Relaxed structures: I4/mmm Ca4Sb2O(001) on P4mm BaTiO3(100)

4 cells of Ca4Sb2O(001) on 5 of BaTiO3(100), with [100] along [02-1]; the film is strained by −3.5% and −5.0% in the plane and +2.4% along its normal. The learned potential PET-MAD placed the film on the substrate, for up to three pairs of terminations. DFT then relaxed up to 6 Å on each side of the interface, with the rest of the substrate held and the rest of the film rigid, and the same atoms of each slab alone.

The interface (25 Ba, 48 Ca, 87 O, 24 Sb and 25 Ti atoms), relaxed in r2SCAN+rVV10:
209
Lattice="-7.9523 4.0379 0 -3.9762 -8.0758 0 0 0 56" pbc="T T F"
Ba -3.967 -8.055 6.746
O -5.971 -6.108 6.701
Ba -7.943 -4.018 6.746
Ba -3.967 -4.018 6.746
O -9.947 -2.07 6.701
O -5.971 -2.07 6.701
O -1.995 -2.07 6.701
Ba -7.943 0.02 6.746
Ba -3.966 0.02 6.746
O -5.971 1.968 6.701
O -3.985 -6.096 8.612
Ti -5.949 -6.001 8.594
O -9.943 -4.107 8.604
O -5.966 -4.107 8.604
O -7.961 -2.058 8.612
O -3.985 -2.058 8.612
Ti -9.925 -1.964 8.594
Ti -5.949 -1.964 8.594
Ti -1.972 -1.964 8.594
O -9.943 -0.069 8.604
O -5.966 -0.069 8.604
O -1.99 -0.069 8.604
O -7.961 1.98 8.612
O -3.985 1.98 8.612
Ti -5.949 2.074 8.594
O -5.966 -6.103 10.641
O -9.943 -2.065 10.641
O -5.966 -2.065 10.641
O -1.99 -2.065 10.641
O -5.966 1.973 10.641
Ba -3.973 -8.062 10.652
Ba -7.949 -4.024 10.652
Ba -3.973 -4.024 10.652
Ba -7.949 0.014 10.652
Ba -3.973 0.014 10.652
O -3.976 -6.101 12.612
Ti -5.964 -5.989 12.612
O -9.94 -4.123 12.612
O -5.964 -4.123 12.612
O -7.952 -2.064 12.612
O -3.976 -2.063 12.612
Ti -9.94 -1.951 12.612
Ti -5.964 -1.951 12.612
Ti -1.988 -1.951 12.612
O -9.94 -0.085 12.612
O -5.964 -0.085 12.612
O -1.988 -0.085 12.612
O -7.952 1.974 12.612
O -3.976 1.974 12.612
Ti -5.964 2.087 12.612
Ba -3.976 -8.063 14.6
O -5.964 -6.101 14.6
Ba -7.952 -4.025 14.6
Ba -3.976 -4.025 14.6
O -9.94 -2.064 14.6
O -5.964 -2.063 14.6
O -1.988 -2.063 14.6
Ba -7.952 0.013 14.6
Ba -3.976 0.013 14.6
O -5.964 1.974 14.6
O -3.976 -6.101 16.588
Ti -5.964 -5.989 16.588
O -9.94 -4.123 16.588
O -5.964 -4.123 16.588
O -7.952 -2.064 16.588
O -3.976 -2.063 16.588
Ti -9.94 -1.951 16.588
Ti -5.964 -1.951 16.588
Ti -1.988 -1.951 16.588
O -9.94 -0.085 16.588
O -5.964 -0.085 16.588
O -1.988 -0.085 16.588
O -7.952 1.974 16.588
O -3.976 1.974 16.588
Ti -5.964 2.087 16.588
Ba -3.976 -8.063 18.576
O -5.964 -6.101 18.576
Ba -7.952 -4.025 18.576
Ba -3.976 -4.025 18.576
O -9.94 -2.064 18.576
O -5.964 -2.063 18.576
O -1.988 -2.063 18.576
Ba -7.952 0.013 18.576
Ba -3.976 0.013 18.576
O -5.964 1.974 18.576
Ti -5.99 -6.016 20.5
Ti -9.952 -1.955 20.501
Ti -2.03 -1.97 20.524
Ti -5.986 -1.928 20.514
Ti -6.01 2.1 20.529
O -3.962 -6.134 20.59
O -5.942 -4.158 20.586
O -9.927 -4.125 20.596
O -7.938 -2.072 20.556
O -3.961 -2.075 20.594
O -9.938 -0.093 20.56
O -5.952 -0.089 20.57
O -1.986 -0.093 20.59
O -7.925 1.967 20.579
O -3.936 1.964 20.587
Ba -7.888 -4.059 22.546
Ba -4.035 -4.151 22.572
O -1.939 -2.122 22.559
O -9.889 -2.008 22.562
O -6.021 -2.038 22.564
Ba -7.944 0.033 22.622
Ba -3.938 0.06 22.615
O -5.936 1.929 22.571
Ba -0.112 0.023 22.652
O -5.957 -6.117 22.779
O -9.871 -4.06 24.292
O -4.015 -2.168 24.291
Ti -2.204 -2.156 24.399
Ti -9.884 -2.064 24.379
Ti -5.939 -1.882 24.401
Ti -6.037 2.221 24.412
O -9.935 -0.121 24.649
O -5.837 -0.089 24.642
O -3.78 -6.114 24.747
Ti -6.078 -5.929 24.738
O -7.846 -2.152 24.675
O -7.831 2.029 24.663
O -5.99 -4.122 24.771
O -1.986 -0.363 24.764
O -3.986 1.93 24.772
Ca -0.738 -0.943 26.699
Ca -4.769 0.644 26.694
Ca -3.146 -4.904 26.764
Ca -7.199 -3.29 26.75
Sb -9.919 -4.204 27.641
Sb -3.998 -2.138 27.617
Sb -5.945 -6.181 27.667
Sb -7.952 -0.118 27.72
Ca -3.959 -7.2 30.014
Ca -7.959 -5.178 30.023
Ca -4.968 -4.152 30.015
Ca -1.977 -3.153 29.991
Ca -8.943 -2.14 29.974
Ca -5.97 -1.134 29.993
Ca -2.979 -0.139 30.008
Ca -6.954 1.879 29.984
O -2.986 -5.175 30.282
O -6.958 -3.162 30.293
O -0.991 -1.13 30.303
O -4.957 0.878 30.314
Sb -5.96 -6.185 32.292
Sb -9.936 -4.166 32.292
Sb -3.972 -2.147 32.292
Sb -7.948 -0.128 32.292
Ca -2.979 -5.176 32.766
Ca -6.955 -3.157 32.766
Ca -0.99 -1.138 32.766
Ca -4.967 0.881 32.766
Ca -5.961 -6.185 35.484
Ca -9.938 -4.166 35.484
Ca -3.973 -2.147 35.484
Ca -7.949 -0.128 35.484
Sb -2.979 -5.176 35.961
Sb -6.955 -3.156 35.961
Sb -0.991 -1.138 35.961
Sb -4.967 0.881 35.961
Ca -3.974 -7.195 38.286
O -5.962 -6.184 38.285
Ca -7.95 -5.176 38.286
O -9.938 -4.165 38.285
Ca -4.967 -4.166 38.284
Ca -1.986 -3.157 38.286
Ca -8.943 -2.147 38.284
O -3.974 -2.146 38.285
Ca -5.962 -1.138 38.286
O -7.95 -0.127 38.285
Ca -2.979 -0.128 38.284
Ca -6.955 1.891 38.284
Sb -2.978 -5.175 40.611
Sb -6.954 -3.156 40.611
Sb -0.99 -1.137 40.611
Sb -4.966 0.882 40.611
Ca -5.961 -6.186 41.084
Ca -9.937 -4.167 41.084
Ca -3.973 -2.148 41.084
Ca -7.949 -0.129 41.084
Ca -2.979 -5.176 43.803
Ca -6.955 -3.157 43.803
Ca -0.991 -1.138 43.803
Ca -4.967 0.881 43.803
Sb -5.961 -6.185 44.279
Sb -9.938 -4.166 44.279
Sb -3.973 -2.147 44.279
Sb -7.949 -0.128 44.279
Ca -3.974 -7.196 46.625
Ca -7.95 -5.177 46.625
Ca -4.967 -4.166 46.622
Ca -1.986 -3.158 46.625
Ca -8.944 -2.147 46.622
Ca -5.962 -1.139 46.625
Ca -2.979 -0.128 46.622
Ca -6.955 1.891 46.622
O -2.98 -5.176 46.708
O -6.956 -3.157 46.708
O -0.992 -1.138 46.708
O -4.968 0.881 46.708
Sb -5.964 -6.184 48.972
Sb -9.94 -4.165 48.972
Sb -3.976 -2.146 48.972
Sb -7.952 -0.127 48.972
Ca -2.981 -5.175 49.259
Ca -6.957 -3.156 49.259
Ca -0.993 -1.137 49.259
Ca -4.969 0.882 49.259

The strained slab of I4/mmm Ca4Sb2O(001) alone (48 Ca, 12 O and 24 Sb atoms), relaxed in r2SCAN+rVV10:
84
Lattice="-7.9523 4.0379 0 -3.9762 -8.0758 0 0 0 35.84" pbc="T T F"
Ca -2.978 -5.165 6.945
Ca -6.953 -3.145 6.952
Ca -0.988 -1.127 6.952
Ca -4.966 0.894 6.951
Sb -5.959 -6.173 7.237
Sb -9.939 -4.152 7.236
Sb -3.971 -2.136 7.236
Sb -7.95 -0.117 7.237
O -2.977 -5.166 9.515
O -6.953 -3.146 9.493
O -0.989 -1.128 9.501
O -4.965 0.893 9.496
Ca -3.971 -7.184 9.585
Ca -7.948 -5.164 9.582
Ca -4.963 -4.157 9.585
Ca -1.984 -3.148 9.585
Ca -8.941 -2.136 9.585
Ca -5.958 -1.127 9.581
Ca -2.976 -0.119 9.583
Ca -6.954 1.899 9.587
Sb -5.959 -6.174 11.928
Sb -9.935 -4.155 11.928
Sb -3.971 -2.136 11.928
Sb -7.947 -0.117 11.928
Ca -2.977 -5.166 12.402
Ca -6.953 -3.147 12.402
Ca -0.989 -1.128 12.402
Ca -4.965 0.891 12.402
Ca -5.96 -6.175 15.12
Ca -9.936 -4.156 15.12
Ca -3.972 -2.137 15.12
Ca -7.948 -0.118 15.12
Sb -2.978 -5.165 15.597
Sb -6.954 -3.146 15.597
Sb -0.99 -1.127 15.597
Sb -4.966 0.892 15.597
Ca -3.973 -7.184 17.922
O -5.96 -6.173 17.922
Ca -7.949 -5.165 17.922
O -9.937 -4.154 17.922
Ca -4.965 -4.155 17.921
Ca -1.984 -3.146 17.922
Ca -8.942 -2.136 17.921
O -3.972 -2.135 17.922
Ca -5.96 -1.127 17.922
O -7.948 -0.116 17.922
Ca -2.977 -0.117 17.921
Ca -6.953 1.902 17.921
Sb -2.977 -5.165 20.247
Sb -6.953 -3.146 20.247
Sb -0.989 -1.127 20.247
Sb -4.965 0.892 20.247
Ca -5.959 -6.175 20.72
Ca -9.935 -4.156 20.72
Ca -3.971 -2.137 20.72
Ca -7.947 -0.118 20.72
Ca -2.978 -5.165 23.439
Ca -6.954 -3.146 23.439
Ca -0.99 -1.127 23.439
Ca -4.966 0.891 23.439
Sb -5.96 -6.175 23.916
Sb -9.936 -4.156 23.916
Sb -3.972 -2.137 23.916
Sb -7.948 -0.118 23.916
Ca -3.973 -7.185 26.261
Ca -7.949 -5.166 26.261
O -2.978 -5.166 26.345
Ca -4.966 -4.156 26.259
O -6.955 -3.147 26.345
Ca -1.985 -3.147 26.261
Ca -8.942 -2.137 26.259
Ca -5.961 -1.128 26.261
O -0.99 -1.128 26.345
Ca -2.978 -0.118 26.259
O -4.966 0.891 26.345
Ca -6.954 1.901 26.259
Sb -5.962 -6.173 28.608
Sb -9.938 -4.154 28.608
Sb -3.974 -2.135 28.608
Sb -7.95 -0.117 28.608
Ca -2.979 -5.165 28.895
Ca -6.956 -3.146 28.895
Ca -0.991 -1.127 28.895
Ca -4.968 0.892 28.895

The interface (25 Ba, 48 Ca, 87 O, 24 Sb and 25 Ti atoms), relaxed in r2SCAN+rVV10:
209
Lattice="-7.9523 4.0379 0 -3.9762 -8.0758 0 0 0 56" pbc="T T F"
O -3.88 -6.147 6.524
O -9.894 -4.188 6.546
O -5.917 -4.189 6.546
O -7.856 -2.109 6.524
O -3.88 -2.109 6.524
O -9.893 -0.151 6.546
O -5.917 -0.151 6.546
O -1.941 -0.151 6.546
O -7.856 1.929 6.524
O -3.88 1.929 6.524
Ti -6.04 -5.98 6.656
Ti -10.016 -1.942 6.656
Ti -6.04 -1.942 6.656
Ti -2.064 -1.942 6.656
Ti -6.04 2.096 6.656
O -5.942 -6.109 8.537
Ba -7.971 -4.029 8.457
Ba -3.995 -4.029 8.457
O -9.918 -2.072 8.537
O -5.942 -2.072 8.537
O -1.966 -2.072 8.537
Ba -7.971 0.009 8.457
Ba -3.995 0.009 8.457
Ba -0.019 0.009 8.457
O -5.942 1.966 8.537
O -3.928 -6.114 10.524
Ti -6.033 -5.975 10.542
O -9.921 -4.141 10.527
O -5.945 -4.141 10.527
O -7.904 -2.076 10.524
O -3.928 -2.076 10.524
Ti -10.009 -1.937 10.542
Ti -6.033 -1.937 10.542
Ti -2.057 -1.937 10.542
O -9.921 -0.103 10.527
O -5.945 -0.103 10.527
O -1.969 -0.103 10.527
O -7.904 1.962 10.524
O -3.928 1.962 10.524
Ti -6.033 2.101 10.542
Ba -3.976 -8.063 12.51
O -5.964 -6.101 12.51
Ba -7.952 -4.025 12.51
Ba -3.976 -4.025 12.51
O -9.94 -2.064 12.51
O -5.964 -2.063 12.51
O -1.988 -2.063 12.51
Ba -7.952 0.013 12.51
Ba -3.976 0.013 12.51
O -5.964 1.974 12.51
O -3.976 -6.101 14.498
Ti -5.964 -5.989 14.498
O -9.94 -4.123 14.498
O -5.964 -4.123 14.498
O -7.952 -2.064 14.498
O -3.976 -2.063 14.498
Ti -9.94 -1.951 14.498
Ti -5.964 -1.951 14.498
Ti -1.988 -1.951 14.498
O -9.94 -0.085 14.498
O -5.964 -0.085 14.498
O -1.988 -0.085 14.498
O -7.952 1.974 14.498
O -3.976 1.974 14.498
Ti -5.964 2.087 14.498
Ba -3.976 -8.063 16.486
O -5.964 -6.101 16.486
Ba -7.952 -4.025 16.486
Ba -3.976 -4.025 16.486
O -9.94 -2.064 16.486
O -5.964 -2.063 16.486
O -1.988 -2.063 16.486
Ba -7.952 0.013 16.486
Ba -3.976 0.013 16.486
O -5.964 1.974 16.486
O -3.976 -6.101 18.474
Ti -5.964 -5.989 18.474
O -9.94 -4.123 18.474
O -5.964 -4.123 18.474
O -7.952 -2.064 18.474
O -3.976 -2.063 18.474
Ti -9.94 -1.951 18.474
Ti -5.964 -1.951 18.474
Ti -1.988 -1.951 18.474
O -9.94 -0.085 18.474
O -5.964 -0.085 18.474
O -1.988 -0.085 18.474
O -7.952 1.974 18.474
O -3.976 1.974 18.474
Ti -5.964 2.087 18.474
Ba -3.978 -8.067 20.442
O -5.961 -6.107 20.426
Ba -7.96 -4.023 20.44
Ba -3.986 -4.045 20.441
O -9.919 -2.061 20.417
Ba -7.958 0.01 20.444
Ba -3.968 0.028 20.442
O -5.977 1.957 20.416
O -5.944 -2.053 20.503
O -2.008 -2.064 20.502
O -3.983 -6.093 22.399
O -9.939 -4.098 22.422
O -3.954 1.992 22.406
Ti -5.989 -5.975 22.497
O -5.97 -4.072 22.516
O -7.903 -2.052 22.51
O -3.974 -2.073 22.549
Ti -10.006 -1.971 22.483
Ti -2.012 -2.014 22.463
Ti -5.969 -1.935 22.461
O -9.943 -0.058 22.459
O -5.948 -0.074 22.456
O -1.986 -0.134 22.522
O -7.973 1.974 22.503
Ti -5.942 2.084 22.483
O -5.939 -6.116 24.328
O -10.009 -2.103 24.303
Ba -7.95 0.01 24.334
O -5.888 1.994 24.301
Ba -4.057 -4.089 24.39
Ba -7.997 -3.923 24.386
Ba -3.909 0.062 24.376
Ba -7.949 3.96 24.362
O -1.994 -2.202 24.629
O -5.962 -1.903 24.631
Ca -1.988 -2.675 26.885
Ca -5.974 -1.389 26.88
Ca -3.975 -7.045 27.798
Ca -7.974 -5.094 27.801
Sb -8.925 -1.993 27.821
Sb -6.996 1.972 27.822
Sb -4.923 -4.062 27.926
Sb -3.051 -0.001 27.924
O -3.983 -7.075 30.105
O -7.966 -5.062 30.106
Ca -7.962 -0.012 30.196
Ca -5.974 -6.069 30.339
Ca -2.948 -5.011 30.264
Ca -9.951 -4.05 30.31
Ca -6.953 -2.991 30.272
Ca -3.986 -2.031 30.271
Ca -1.02 -1.07 30.272
Ca -5.024 0.949 30.265
O -1.993 -3.038 30.602
O -5.979 -1.024 30.604
Sb -4.98 -4.05 32.588
Sb -8.956 -2.031 32.588
Sb -2.992 -0.012 32.588
Sb -6.968 2.007 32.588
Ca -3.987 -7.079 33.062
Ca -7.963 -5.06 33.062
Ca -1.998 -3.041 33.062
Ca -5.975 -1.022 33.062
Ca -4.981 -4.05 35.781
Ca -8.957 -2.031 35.781
Ca -2.993 -0.012 35.781
Ca -6.969 2.007 35.781
Sb -3.987 -7.078 36.258
Sb -7.963 -5.059 36.258
Sb -1.999 -3.041 36.258
Sb -5.975 -1.022 36.258
Ca -5.975 -6.069 38.581
Ca -2.994 -5.059 38.583
Ca -9.951 -4.05 38.581
O -4.982 -4.049 38.582
Ca -6.97 -3.041 38.583
O -8.958 -2.03 38.582
Ca -3.987 -2.031 38.581
Ca -1.006 -1.022 38.583
Ca -7.963 -0.012 38.581
O -2.994 -0.011 38.582
Ca -4.982 0.997 38.583
O -6.97 2.008 38.582
Sb -3.986 -7.078 40.907
Sb -7.962 -5.059 40.907
Sb -1.998 -3.04 40.907
Sb -5.974 -1.021 40.907
Ca -4.981 -4.051 41.38
Ca -8.957 -2.032 41.38
Ca -2.993 -0.013 41.38
Ca -6.969 2.006 41.38
Ca -3.987 -7.079 44.099
Ca -7.963 -5.06 44.099
Ca -1.999 -3.041 44.099
Ca -5.975 -1.022 44.099
Sb -4.981 -4.05 44.576
Sb -8.957 -2.031 44.576
Sb -2.993 -0.012 44.576
Sb -6.969 2.007 44.576
Ca -5.976 -6.069 46.919
Ca -2.994 -5.061 46.921
Ca -9.952 -4.05 46.919
Ca -6.97 -3.042 46.921
Ca -3.987 -2.031 46.919
Ca -1.006 -1.023 46.921
Ca -7.964 -0.012 46.919
Ca -4.982 0.996 46.921
O -3.988 -7.079 47.005
O -7.964 -5.06 47.005
O -2 -3.041 47.005
O -5.976 -1.022 47.005
Sb -4.984 -4.049 49.268
Sb -8.96 -2.03 49.268
Sb -2.996 -0.011 49.268
Sb -6.972 2.008 49.268
Ca -3.989 -7.078 49.555
Ca -7.965 -5.059 49.555
Ca -2.001 -3.04 49.555
Ca -5.977 -1.021 49.555
